Relaxed point defects in BSe3W (R3m)

Each is one defect in a periodic cell, named by the atoms that it adds and removes. Nearby atoms may have rearranged, and its site needn't be the most stable one. Unless it was free, the lattice is the bulk crystal's, which may come from another functional.

One interstitial W atom (B18Se54W19, charge +1, atomic moments summing to 0.8 μB), loosely relaxed in r2SCAN+rVV10:
91
Lattice="-4.9139 -8.5112 0 4.9139 -8.5112 0 1.638 0.9457 20.2866" pbc="T T T"
B 0.014 -11.319 0.791
B -1.641 -2.959 0.818
B 1.615 -2.808 0.793
B 1.618 -14.212 0.901
B -1.642 -8.529 0.908
B 0.011 -5.699 0.901
B 3.273 -5.584 0.994
B 4.817 -8.251 1.053
B 1.724 -8.243 1.051
Se 1.68 -10.37 1.72
Se -0.049 -1.862 1.727
Se 0.044 -13.153 1.831
Se -1.642 -10.418 1.766
Se -1.645 -4.742 1.784
Se 1.585 -4.643 1.831
Se -3.246 -7.544 1.915
Se -0.041 -7.541 1.916
Se 3.272 -7.362 2.13
Se 0.01 -15.101 5.172
Se -1.633 -12.267 5.165
Se 1.645 -12.267 5.166
Se -3.272 -9.433 5.161
Se 0.008 -9.434 5.161
Se 3.283 -9.433 5.161
Se -1.635 -6.587 5.171
Se 1.637 -6.588 5.172
Se 0.001 -3.753 5.162
W 0.007 -13.219 6.834
W -1.631 -10.384 6.83
W 1.646 -10.384 6.832
W -3.268 -7.549 6.833
W 0.005 -7.548 6.832
W 3.282 -7.549 6.83
W -1.631 -4.707 6.835
W 1.643 -4.707 6.833
W 0.007 -1.873 6.832
Se 0.007 -15.105 8.501
Se -1.633 -12.266 8.503
Se 1.644 -12.265 8.503
Se -3.27 -9.433 8.502
Se 0.007 -9.431 8.5
Se 3.282 -9.429 8.502
Se -1.632 -6.593 8.502
Se 1.644 -6.593 8.501
Se 0.006 -3.754 8.503
Se 0.004 -13.261 11.759
Se -1.632 -10.424 11.757
Se 1.643 -10.425 11.757
Se -3.273 -7.588 11.76
Se 0.004 -7.587 11.761
Se 3.279 -7.585 11.761
Se -1.635 -4.751 11.757
Se 1.643 -4.752 11.755
Se 0.002 -1.915 11.756
W 1.641 -12.308 13.426
W 0.004 -9.469 13.427
W 3.277 -9.471 13.425
W -1.636 -6.633 13.428
W 1.641 -6.633 13.429
W 4.917 -6.635 13.427
W 0.003 -3.803 13.422
W 3.279 -3.798 13.425
W 1.642 -0.963 13.424
Se 0.004 -13.264 15.095
Se -1.631 -10.427 15.09
Se 1.64 -10.426 15.094
Se -3.272 -7.592 15.095
Se 0.003 -7.585 15.099
Se 3.28 -7.589 15.098
Se -1.636 -4.75 15.098
Se 1.642 -4.75 15.096
Se 0.003 -1.919 15.078
Se 3.306 -9.778 18.221
Se 1.595 -1.272 18.218
Se -0.006 -9.48 18.487
Se 4.907 -6.467 18.504
Se -0.006 -4.067 18.507
Se 1.615 -12.345 18.559
Se -1.698 -6.706 18.587
Se 1.689 -6.706 18.586
Se 3.291 -3.835 18.559
B -0.004 -2.219 19.198
B -1.671 -10.437 19.372
B 1.662 -10.438 19.372
B -0.003 -7.624 19.494
B -1.668 -4.827 19.485
B 1.658 -4.826 19.484
B -0.004 -13.186 19.573
B 1.584 -15.722 19.657
B 3.324 -7.212 19.657
W 4.909 -8.636 19.813

One interstitial W atom (B18Se54W19, charge -1, atomic moments summing to 0.7 μB), loosely relaxed in r2SCAN+rVV10:
91
Lattice="-4.9139 -8.5112 0 4.9139 -8.5112 0 1.638 0.9457 20.2866" pbc="T T T"
W 1.642 -10.407 0.209
B -0.222 -11.504 0.662
B -1.389 -3.003 0.695
B 1.638 -14.206 0.784
B 4.898 -8.55 0.81
B -1.618 -8.549 0.804
B -0.007 -5.699 0.807
B 3.285 -5.7 0.798
B 1.642 -2.814 0.789
B 1.64 -8.638 1.482
Se 0.006 -13.244 1.691
Se -1.624 -10.435 1.708
Se -3.275 -7.595 1.719
Se -1.646 -4.741 1.714
Se 1.642 -4.73 1.714
Se 0.008 -1.924 1.727
Se -0.07 -7.524 1.799
Se 3.348 -7.521 1.795
Se 1.653 -10.183 2.683
Se 0.005 -15.105 5.236
Se -1.633 -12.266 5.23
Se 1.64 -12.272 5.233
Se -3.273 -9.433 5.235
Se -0.01 -9.424 5.248
Se -1.637 -6.594 5.231
Se 1.641 -6.599 5.228
Se 0.004 -3.754 5.23
Se 3.296 -9.424 5.252
W 0.006 -13.221 6.907
W -1.638 -10.384 6.914
W 1.645 -10.38 6.906
W -3.269 -7.548 6.909
W 0.002 -7.542 6.91
W 3.285 -7.542 6.913
W -1.632 -4.711 6.905
W 1.644 -4.711 6.901
W 0.013 -1.873 6.916
Se 0.007 -15.103 8.581
Se -1.638 -12.273 8.576
Se 1.642 -12.267 8.576
Se -3.273 -9.43 8.585
Se 0.004 -9.429 8.579
Se 3.28 -9.431 8.581
Se -1.637 -6.591 8.579
Se 1.641 -6.588 8.577
Se 0.005 -3.762 8.576
Se -0.003 -13.232 11.757
Se -1.64 -10.395 11.756
Se 1.638 -10.395 11.763
Se -3.278 -7.559 11.755
Se -0.002 -7.559 11.758
Se 3.275 -7.56 11.76
Se -1.641 -4.722 11.76
Se 1.635 -4.72 11.762
Se -0.004 -1.881 11.762
W 1.632 -12.284 13.428
W -0.006 -9.444 13.428
W 3.271 -9.443 13.435
W -1.642 -6.607 13.426
W 1.632 -6.606 13.428
W 4.909 -6.605 13.424
W -0.005 -3.769 13.427
W 3.272 -3.767 13.428
W 1.635 -0.932 13.426
Se -0.004 -13.235 15.1
Se -1.641 -10.395 15.1
Se 1.629 -10.401 15.1
Se -3.28 -7.557 15.097
Se -0.002 -7.559 15.102
Se 3.274 -7.552 15.101
Se -1.639 -4.723 15.099
Se 1.636 -4.722 15.098
Se 0.005 -1.889 15.099
Se 3.253 -9.442 17.914
Se 1.617 -12.375 18.403
Se -0.039 -9.473 18.384
Se 1.626 -6.65 18.446
Se 0.016 -3.855 18.417
Se 1.658 -0.969 18.399
Se -1.644 -6.66 18.458
Se 4.912 -6.662 18.453
Se 3.273 -3.813 18.457
B 3.262 -7.797 19.027
B 1.385 -10.577 19.342
B -0.008 -13.298 19.38
B -1.642 -10.398 19.356
B -3.296 -7.613 19.381
B 0.013 -7.607 19.374
B -1.638 -4.758 19.363
B 1.639 -4.783 19.386
B 0.261 -2.079 19.388

One interstitial W atom (B18Se54W19, charge -3, atomic moments summing to 0.9 μB), loosely relaxed in r2SCAN+rVV10:
91
Lattice="-4.9139 -8.5112 0 4.9139 -8.5112 0 1.638 0.9457 20.2866" pbc="T T T"
B 1.639 -14.184 0.87
B 0.002 -11.349 0.867
B 3.277 -11.349 0.864
B -1.635 -8.513 0.867
B 1.64 -8.513 0.863
B 4.916 -8.511 0.866
B 0 -5.674 0.87
B 3.279 -5.675 0.868
B 1.64 -2.835 0.867
Se 0.001 -13.237 1.8
Se -1.636 -10.4 1.797
Se 1.639 -10.401 1.794
Se -3.274 -7.563 1.798
Se 0.003 -7.566 1.796
Se 3.277 -7.566 1.795
Se -1.637 -4.724 1.799
Se 1.639 -4.724 1.794
Se 0 -1.888 1.795
Se 1.639 -6.588 4.929
Se -0.001 -15.147 4.971
Se -1.641 -12.304 4.969
Se 1.638 -12.279 5.004
Se -3.279 -9.478 4.992
Se 0.028 -9.483 5.006
Se 3.254 -9.483 5.002
Se -1.638 -6.635 4.979
Se -0.005 -3.79 4.973
W -0.026 -13.26 6.633
W -1.633 -10.439 6.644
W 0.063 -7.554 6.614
W 3.217 -7.551 6.612
W -1.619 -4.746 6.637
W 1.634 -4.736 6.645
W -0.006 -1.924 6.648
W 1.649 -10.429 6.693
W -3.278 -7.593 6.653
Se -0.031 -15.154 8.291
Se -1.641 -12.307 8.335
Se -3.275 -9.476 8.32
Se -1.61 -6.647 8.293
Se 1.637 -6.61 8.34
Se -0.004 -3.796 8.34
Se -0.068 -9.396 8.399
Se 3.36 -9.365 8.428
Se 1.619 -12.532 8.459
W 1.642 -10.443 9.624
Se 0.03 -13.23 11.898
Se -1.629 -10.391 11.908
Se -3.273 -7.563 11.929
Se 0.006 -7.575 11.913
Se 3.273 -7.576 11.912
Se -1.663 -4.719 11.899
Se 1.636 -4.708 11.94
Se -0.01 -1.873 11.901
Se 1.642 -10.408 11.969
W 1.638 -12.349 13.643
W -0.058 -9.424 13.633
W 3.335 -9.425 13.634
W -1.613 -6.599 13.599
W 1.641 -6.627 13.594
W 4.893 -6.596 13.598
W 3.33 -3.759 13.595
W -0.056 -3.746 13.593
W 1.639 -0.96 13.603
Se 1.635 -4.71 15.229
Se -0.007 -13.252 15.302
Se -1.658 -10.408 15.293
Se 1.639 -10.395 15.262
Se -3.273 -7.561 15.251
Se 0.009 -7.539 15.29
Se 3.271 -7.538 15.289
Se -1.629 -4.742 15.297
Se 0.021 -1.888 15.291
Se 1.64 -12.289 18.52
Se 0.004 -9.455 18.518
Se 3.277 -9.455 18.516
Se -1.635 -6.615 18.52
Se 1.638 -6.615 18.519
Se 4.917 -6.615 18.515
Se 0.001 -3.78 18.52
Se 3.277 -3.78 18.52
Se 1.64 -0.941 18.516
B -1.636 -10.401 19.449
B -3.274 -7.564 19.45
B 3.277 -7.566 19.447
B 0.002 -1.891 19.449
B 0.003 -13.24 19.451
B 1.64 -10.402 19.452
B 0.003 -7.566 19.451
B -1.637 -4.726 19.453
B 1.638 -4.728 19.453

One interstitial B atom (B19Se54W18, charge +1), loosely relaxed in r2SCAN+rVV10:
91
Lattice="-4.9139 -8.5112 0 4.9139 -8.5112 0 1.638 0.9457 20.2866" pbc="T T T"
B 1.642 -14.182 0.849
B 3.278 -11.345 0.848
B -1.634 -8.508 0.85
B 1.642 -8.51 0.849
B 4.918 -8.509 0.849
B 0.003 -5.672 0.846
B 0.001 -11.347 0.851
B 3.278 -5.674 0.851
B 1.639 -2.835 0.85
Se 0.002 -13.235 1.777
Se -1.637 -10.397 1.777
Se 1.64 -10.398 1.777
Se -3.273 -7.559 1.776
Se 0.004 -7.56 1.775
Se 3.279 -7.562 1.778
Se -1.634 -4.723 1.775
Se 1.64 -4.724 1.776
Se 0.001 -1.886 1.777
Se 0.007 -15.132 5.158
Se -1.634 -12.293 5.161
Se 1.645 -12.293 5.159
Se -3.27 -9.455 5.16
Se 0.008 -9.456 5.159
Se 3.285 -9.459 5.16
Se -1.632 -6.619 5.161
Se 1.647 -6.619 5.158
Se 0.009 -3.782 5.16
W 0.007 -13.248 6.828
W -1.632 -10.408 6.83
W 1.645 -10.409 6.831
W -3.268 -7.572 6.832
W 0.011 -7.57 6.83
W 3.284 -7.574 6.83
W -1.628 -4.734 6.829
W 1.645 -4.738 6.833
W 0.008 -1.9 6.833
Se 0.007 -15.13 8.502
Se -1.632 -12.293 8.497
Se 1.646 -12.297 8.495
Se -3.271 -9.456 8.504
Se 0.003 -9.453 8.496
Se 3.282 -9.457 8.501
Se -1.624 -6.616 8.498
Se 1.65 -6.621 8.505
Se 0.007 -3.781 8.506
Se 1.493 -10.497 11.621
Se -0.009 -13.248 11.717
Se -1.656 -10.419 11.745
Se -3.133 -7.495 11.702
Se 1.655 -4.733 11.748
Se 0.059 -7.578 11.756
Se 3.323 -7.628 11.807
Se -1.61 -4.689 11.766
Se -0.025 -1.854 11.788
W 1.582 -12.281 13.431
W 2.914 -9.679 13.432
W -0.006 -9.504 13.43
B 4.572 -8.601 13.403
W -1.564 -6.583 13.429
W 1.663 -6.613 13.428
W 5.078 -6.53 13.432
W 0.029 -3.758 13.427
W 3.281 -3.798 13.433
W 1.73 -0.84 13.429
Se 3.323 -7.631 15.044
Se -0.015 -13.251 15.142
Se -1.66 -10.416 15.115
Se 0.058 -7.581 15.099
Se -1.611 -4.69 15.087
Se 1.648 -4.738 15.11
Se -0.026 -1.854 15.07
Se 1.491 -10.497 15.242
Se -3.136 -7.499 15.153
Se 1.638 -12.291 18.502
Se -0.002 -9.451 18.502
Se 3.275 -9.453 18.497
Se -1.632 -6.612 18.497
Se 1.643 -6.616 18.495
Se 4.917 -6.617 18.498
Se 0.002 -3.775 18.492
Se 3.278 -3.778 18.498
Se 1.639 -0.939 18.497
B 0.001 -13.24 19.428
B -1.638 -10.401 19.427
B 1.639 -10.401 19.428
B -3.27 -7.562 19.426
B 0.004 -7.562 19.427
B 3.279 -7.565 19.427
B -1.633 -4.724 19.426
B 1.64 -4.726 19.423
B 0.001 -1.889 19.425

One interstitial B atom (B19Se54W18, charge +3), loosely relaxed in r2SCAN+rVV10:
91
Lattice="-4.9139 -8.5112 0 4.9139 -8.5112 0 1.638 0.9457 20.2866" pbc="T T T"
B 1.639 -14.186 0.868
B 0 -11.349 0.869
B 3.277 -11.348 0.868
B -1.637 -8.512 0.868
B 1.639 -8.511 0.868
B 4.916 -8.511 0.866
B 0.001 -5.675 0.867
B 3.276 -5.675 0.868
B 1.638 -2.838 0.867
Se 0 -13.237 1.794
Se -1.638 -10.401 1.794
Se 1.638 -10.4 1.793
Se -3.275 -7.562 1.796
Se 0.001 -7.563 1.794
Se 3.277 -7.564 1.793
Se -1.637 -4.725 1.793
Se 1.638 -4.726 1.793
Se 0 -1.888 1.792
Se -1.635 -12.299 5.229
Se -3.273 -9.482 5.248
Se 1.64 -6.632 5.231
Se -0.001 -3.789 5.226
Se -0.01 -15.13 5.258
Se 1.637 -12.286 5.261
Se 0.006 -9.469 5.265
Se 3.268 -9.472 5.26
Se -1.625 -6.619 5.257
W -0.024 -13.22 6.932
W -1.629 -10.453 6.932
W 1.638 -10.41 6.926
W -3.274 -7.587 6.916
W 0.039 -7.572 6.934
W 3.239 -7.574 6.933
W -1.612 -4.709 6.931
W 1.638 -4.742 6.921
W -0.006 -1.942 6.929
Se -0.005 -15.133 8.567
Se -1.659 -12.31 8.612
Se -3.276 -9.472 8.589
Se -1.632 -6.62 8.571
Se 1.638 -6.602 8.607
Se 0.021 -3.8 8.611
Se 1.638 -12.354 8.683
Se -0.066 -9.429 8.701
Se 3.34 -9.433 8.698
B 1.638 -10.4 9.37
Se 1.636 -10.394 11.638
Se -0.019 -13.25 11.681
Se -1.664 -10.41 11.674
Se -3.276 -7.562 11.691
Se -0.003 -7.537 11.681
Se 3.276 -7.538 11.68
Se -1.616 -4.741 11.678
Se 1.637 -4.727 11.694
Se 0.023 -1.902 11.672
W 1.638 -12.3 13.312
W -0.023 -9.441 13.316
W 3.293 -9.442 13.314
W -1.637 -6.607 13.355
W 1.636 -6.612 13.358
W 4.908 -6.606 13.354
W -0.002 -3.768 13.355
W 3.275 -3.768 13.355
W 1.635 -0.934 13.352
Se 0.009 -13.228 15.019
Se -1.633 -10.394 15.023
Se 1.635 -10.4 14.966
Se -3.276 -7.565 15.03
Se -0.001 -7.578 15.021
Se 3.274 -7.578 15.02
Se -1.649 -4.716 15.018
Se 1.636 -4.726 15.034
Se -0.011 -1.881 15.022
Se 1.636 -12.291 18.516
Se 0 -9.455 18.514
Se 3.275 -9.455 18.513
Se -1.636 -6.617 18.515
Se 1.638 -6.618 18.515
Se 4.913 -6.617 18.515
Se -0.001 -3.779 18.515
Se 3.276 -3.78 18.513
Se 1.638 -0.943 18.513
B 0 -13.24 19.44
B -1.637 -10.403 19.439
B 1.639 -10.402 19.441
B -3.275 -7.566 19.437
B 0.001 -7.567 19.44
B 3.276 -7.568 19.439
B -1.638 -4.728 19.44
B 1.638 -4.729 19.438
B -0.001 -1.89 19.438

One interstitial B atom (B19Se54W18, charge -1), loosely relaxed in r2SCAN+rVV10:
91
Lattice="-4.9139 -8.5112 0 4.9139 -8.5112 0 1.638 0.9457 20.2866" pbc="T T T"
B 0.174 -11.248 0.781
B -1.532 -8.469 0.946
B -3.176 -5.621 0.945
B -1.549 -14.133 0.982
B -4.804 -8.457 0.997
B 0.08 -5.634 0.984
B 1.719 -2.802 0.983
B 1.77 -8.417 1.063
B -1.495 -2.791 1.056
Se 0.111 -13.128 1.802
Se -1.491 -10.374 1.806
Se 1.717 -10.352 1.929
Se -3.163 -7.508 1.891
Se 0.081 -7.512 1.927
Se -1.548 -4.692 1.928
Se 1.725 -4.685 1.915
Se 3.417 -7.487 1.968
Se 0.131 -1.824 1.958
Se 0.021 -15.117 5.156
Se -1.622 -12.286 5.159
Se 1.652 -12.286 5.163
Se 0.013 -9.45 5.161
Se 3.291 -9.45 5.154
Se -3.254 -9.448 5.157
Se -1.622 -6.612 5.162
Se 1.652 -6.614 5.156
Se 0.013 -3.776 5.158
W 0.015 -13.238 6.827
W -1.622 -10.402 6.827
W 1.653 -10.4 6.825
W -3.261 -7.566 6.824
W 0.015 -7.566 6.827
W 3.293 -7.565 6.82
W -1.625 -4.729 6.827
W 1.652 -4.729 6.822
W 0.016 -1.891 6.82
Se 0.013 -15.124 8.488
Se -1.628 -12.289 8.489
Se 1.652 -12.284 8.492
Se -3.265 -9.45 8.49
Se 0.015 -9.45 8.493
Se 3.29 -9.45 8.487
Se -1.625 -6.613 8.491
Se 1.654 -6.613 8.487
Se 0.015 -3.775 8.487
Se -0.08 -13.282 11.656
Se -1.719 -10.443 11.661
Se 1.566 -10.439 11.654
Se -3.34 -7.598 11.672
Se -0.065 -7.59 11.663
Se 3.206 -7.599 11.669
Se -1.697 -4.77 11.661
Se 1.569 -4.761 11.67
Se -0.072 -1.927 11.67
W 1.562 -12.341 13.309
W -0.087 -9.48 13.314
W 3.201 -9.485 13.336
W -1.702 -6.648 13.341
W 1.569 -6.644 13.34
W 4.847 -6.645 13.331
W -0.073 -3.808 13.338
W 3.204 -3.809 13.337
W 1.569 -0.974 13.335
Se 1.525 -10.464 14.943
Se -0.068 -13.276 15.007
Se -1.71 -10.435 15.007
Se -3.344 -7.599 15.014
Se -0.065 -7.608 15.012
Se 3.215 -7.589 15.001
Se -1.712 -4.759 15.009
Se 1.566 -4.762 15.014
Se -0.064 -1.923 15.004
Se 2.766 -9.655 17.577
Se 1.659 -12.334 18.592
Se -0.051 -9.438 18.601
Se -1.534 -6.57 18.618
Se 3.327 -3.758 18.647
Se 1.781 -6.632 18.655
Se 5.004 -6.584 18.682
Se 0.066 -3.676 18.654
Se 1.692 -0.893 18.671
B 3.783 -9.18 19.136
B 1.697 -10.38 19.3
B 0.103 -7.536 19.523
B -1.544 -4.677 19.522
B 0.064 -13.234 19.572
B -1.609 -10.377 19.574
B -3.167 -7.511 19.571
B 1.69 -4.708 19.561
B 3.48 -7.583 19.659
B 0.05 -1.76 19.656

One interstitial B atom (B19Se54W18, charge -3), loosely relaxed in r2SCAN+rVV10:
91
Lattice="-4.9139 -8.5112 0 4.9139 -8.5112 0 1.638 0.9457 20.2866" pbc="T T T"
B 1.67 -14.175 0.825
B -0.01 -11.365 0.817
B -1.601 -8.512 0.824
B 4.937 -8.514 0.816
B 1.669 -8.416 0.786
B 0.031 -5.657 0.815
B 3.301 -5.664 0.82
B -1.498 -2.91 0.765
B 1.666 -2.843 0.821
Se 1.672 -10.386 1.716
Se -3.252 -7.563 1.75
Se 3.304 -7.555 1.747
Se 1.665 -4.719 1.749
Se 0.026 -1.892 1.746
Se 0.03 -13.227 1.767
Se -1.604 -10.391 1.765
Se 0.035 -7.563 1.755
Se -1.598 -4.723 1.75
B 1.596 -10.362 3.7
Se 3.168 -9.499 5.124
Se -0.018 -15.138 5.21
Se -1.665 -12.301 5.242
Se 1.605 -12.238 5.169
Se -3.31 -9.472 5.228
Se -0.01 -9.484 5.185
Se -1.667 -6.628 5.217
Se 1.611 -6.62 5.235
Se -0.025 -3.785 5.238
W -0.014 -13.251 6.904
W -1.659 -10.402 6.92
W 1.608 -10.409 6.931
W -3.303 -7.577 6.896
W -0.031 -7.594 6.905
W 3.25 -7.606 6.892
W -1.686 -4.738 6.901
W 1.615 -4.745 6.917
W -0.065 -1.875 6.905
Se -0.031 -15.146 8.57
Se -1.655 -12.3 8.569
Se 1.607 -12.317 8.592
Se -3.315 -9.477 8.566
Se -0.035 -9.457 8.597
Se 3.242 -9.453 8.596
Se -1.666 -6.627 8.568
Se 1.617 -6.64 8.566
Se -0.045 -3.776 8.557
Se -0.008 -13.249 11.761
Se -1.654 -10.401 11.782
Se 1.636 -10.398 11.77
Se -3.28 -7.563 11.772
Se -0.01 -7.574 11.77
Se 3.26 -7.567 11.783
Se -1.658 -4.73 11.777
Se 1.632 -4.72 11.773
Se -0.012 -1.895 11.766
W 1.604 -12.289 13.449
W -0.003 -9.452 13.448
W -1.634 -6.626 13.449
W 1.607 -6.61 13.45
W -0.009 -3.771 13.447
W 3.289 -3.79 13.448
W 3.282 -9.466 13.452
W 4.913 -6.608 13.45
W 1.606 -0.935 13.452
Se -0.012 -13.25 15.133
Se -1.654 -10.403 15.113
Se 1.631 -10.402 15.126
Se -3.28 -7.563 15.126
Se -0.01 -7.578 15.128
Se 3.258 -7.568 15.115
Se -1.657 -4.733 15.113
Se 1.633 -4.722 15.113
Se -0.014 -1.9 15.13
Se 0.021 -3.795 18.45
Se 1.674 -12.28 18.467
Se 0.034 -9.447 18.472
Se 3.308 -9.443 18.46
Se -1.612 -6.613 18.474
Se 1.658 -6.615 18.456
Se 4.956 -6.602 18.453
Se 3.3 -3.776 18.478
Se 1.685 -0.934 18.453
B 0.028 -13.231 19.406
B -1.613 -10.406 19.408
B 1.67 -10.396 19.409
B -3.249 -7.567 19.393
B 0.032 -7.566 19.401
B 3.305 -7.531 19.388
B -1.608 -4.72 19.402
B 1.664 -4.714 19.406
B 0.074 -1.925 19.386

One interstitial Se atom (B18Se55W18, charge +2), loosely relaxed in r2SCAN+rVV10:
91
Lattice="-4.9139 -8.5112 0 4.9139 -8.5112 0 1.638 0.9457 20.2866" pbc="T T T"
B 1.64 -14.187 0.846
B 3.276 -11.349 0.848
B -1.638 -8.511 0.847
B 1.639 -8.513 0.848
B 4.915 -8.513 0.848
B -0.002 -5.677 0.847
B 0 -11.35 0.853
B 3.276 -5.678 0.852
B 1.637 -2.838 0.853
Se 0.001 -13.239 1.774
Se -1.639 -10.4 1.775
Se 1.638 -10.401 1.775
Se -3.275 -7.563 1.772
Se 0 -7.564 1.772
Se 3.276 -7.566 1.776
Se -1.639 -4.727 1.772
Se 1.636 -4.728 1.775
Se -0.001 -1.889 1.776
Se 0 -15.13 5.197
Se -1.637 -12.293 5.196
Se 1.637 -12.296 5.197
Se -3.276 -9.456 5.197
Se -0.002 -9.455 5.196
Se 3.277 -9.456 5.197
Se -1.639 -6.619 5.197
Se 1.638 -6.618 5.197
Se 0 -3.783 5.197
W 0.001 -13.248 6.869
W -1.637 -10.41 6.867
W 1.641 -10.409 6.866
W -3.274 -7.572 6.869
W 0.001 -7.57 6.868
W 3.277 -7.572 6.869
W -1.635 -4.736 6.87
W 1.639 -4.735 6.869
W 0.001 -1.9 6.87
Se -0.001 -15.132 8.537
Se -1.639 -12.294 8.533
Se 1.639 -12.293 8.531
Se -3.277 -9.456 8.536
Se 0.001 -9.454 8.528
Se 3.276 -9.456 8.536
Se -1.639 -6.619 8.537
Se 1.638 -6.617 8.537
Se 0.002 -3.782 8.538
Se 0.002 -13.149 11.632
Se 1.546 -10.454 11.65
Se -1.534 -10.459 11.654
Se -3.144 -7.532 11.734
Se 3.151 -7.526 11.736
Se 0.011 -2.016 11.734
Se 0.003 -7.578 11.753
Se -1.653 -4.725 11.79
Se 1.659 -4.726 11.782
Se 4.912 -8.489 13.431
W 1.966 -1.139 13.449
W 1.56 -12.259 13.451
W 2.951 -9.652 13.451
W 0.005 -9.497 13.451
W -1.576 -6.601 13.451
W 1.578 -6.596 13.451
W 4.916 -6.221 13.451
W 0.005 -3.833 13.45
W 3.35 -3.756 13.451
Se 0.004 -7.577 15.149
Se -1.653 -4.725 15.112
Se 1.657 -4.727 15.121
Se -1.538 -10.458 15.248
Se -3.154 -7.533 15.155
Se 3.161 -7.527 15.157
Se 0.008 -2.008 15.157
Se 0.001 -13.151 15.271
Se 1.547 -10.453 15.254
Se 1.635 -12.292 18.503
Se -0.001 -9.456 18.503
Se 3.274 -9.457 18.498
Se -1.639 -6.618 18.491
Se 1.639 -6.62 18.493
Se 4.914 -6.619 18.497
Se -0.001 -3.779 18.493
Se 3.275 -3.782 18.503
Se 1.638 -0.944 18.498
B -0.001 -13.243 19.428
B -1.64 -10.404 19.429
B 1.638 -10.404 19.429
B -3.275 -7.566 19.423
B 0 -7.567 19.422
B 3.277 -7.568 19.423
B -1.638 -4.73 19.42
B 1.636 -4.731 19.421
B 0 -1.892 19.423

One interstitial Se atom (B18Se55W18, charge -2), relaxed in r2SCAN+rVV10:
91
Lattice="-4.9139 -8.5112 0 4.9139 -8.5112 0 1.638 0.9457 20.2866" pbc="T T T"
B 1.638 -14.186 0.861
B -0.001 -11.351 0.864
B 3.275 -11.35 0.862
B -1.638 -8.513 0.861
B 1.637 -8.513 0.861
B 4.914 -8.513 0.864
B -0.001 -5.675 0.857
B 3.275 -5.675 0.864
B 1.637 -2.84 0.865
Se -0.001 -13.238 1.783
Se -1.638 -10.402 1.783
Se 1.636 -10.401 1.782
Se -3.273 -7.563 1.781
Se -0.001 -7.561 1.778
Se 3.274 -7.564 1.782
Se -1.637 -4.727 1.779
Se 1.634 -4.729 1.782
Se -0.002 -1.891 1.783
Se 0.003 -15.135 4.811
Se -1.66 -12.306 4.805
Se 1.657 -12.306 4.805
Se -3.281 -9.452 4.813
Se 3.28 -9.455 4.814
Se -0.002 -9.429 4.802
Se -1.628 -6.613 4.849
Se 1.632 -6.615 4.849
Se -0.001 -3.804 4.852
W 0.001 -13.229 6.446
W -1.62 -10.413 6.441
W 1.623 -10.412 6.443
W -3.277 -7.573 6.487
W 0.004 -7.571 6.515
W 3.285 -7.572 6.485
W -1.643 -4.737 6.518
W 1.648 -4.738 6.519
W 0.003 -1.899 6.485
Se 0.002 -15.093 8.137
Se -3.252 -9.472 8.139
Se 0.001 -9.475 8.149
Se 3.253 -9.476 8.137
Se -1.623 -12.279 8.156
Se 1.621 -12.28 8.157
Se -1.651 -6.627 8.19
Se 1.657 -6.63 8.189
Se 0 -3.769 8.189
Se 4.915 -8.512 10.129
Se 0.003 -13.255 12.075
Se -1.65 -10.4 12.076
Se 1.657 -10.398 12.072
Se -3.247 -7.551 12.127
Se 0.006 -7.552 12.112
Se 3.255 -7.551 12.126
Se -1.618 -4.747 12.105
Se 1.628 -4.749 12.108
Se 0.003 -1.936 12.125
W 1.647 -12.29 13.744
W 0.001 -9.455 13.747
W 3.271 -3.777 13.748
W 3.281 -9.455 13.775
W -1.618 -6.615 13.818
W 1.623 -6.616 13.821
W 4.916 -6.616 13.777
W 0.004 -3.799 13.815
W 1.635 -0.943 13.775
Se 0.006 -13.225 15.413
Se -1.627 -10.41 15.416
Se 1.633 -10.414 15.414
Se -3.278 -7.575 15.448
Se 3.286 -7.575 15.449
Se 0.003 -1.891 15.45
Se 0.004 -7.599 15.462
Se -1.654 -4.724 15.457
Se 1.663 -4.725 15.459
Se 1.635 -12.291 18.529
Se 0 -9.46 18.53
Se 3.274 -9.456 18.527
Se -1.638 -6.619 18.527
Se 1.637 -6.619 18.525
Se 4.913 -6.617 18.528
Se -0.002 -3.78 18.525
Se 3.278 -3.779 18.528
Se 1.639 -0.946 18.529
B 0.001 -7.568 19.448
B 3.276 -7.568 19.449
B -1.639 -4.729 19.449
B 1.638 -4.729 19.445
B -0.001 -1.892 19.449
B -0.001 -13.24 19.452
B -1.638 -10.405 19.453
B 1.639 -10.405 19.452
B -3.276 -7.567 19.451
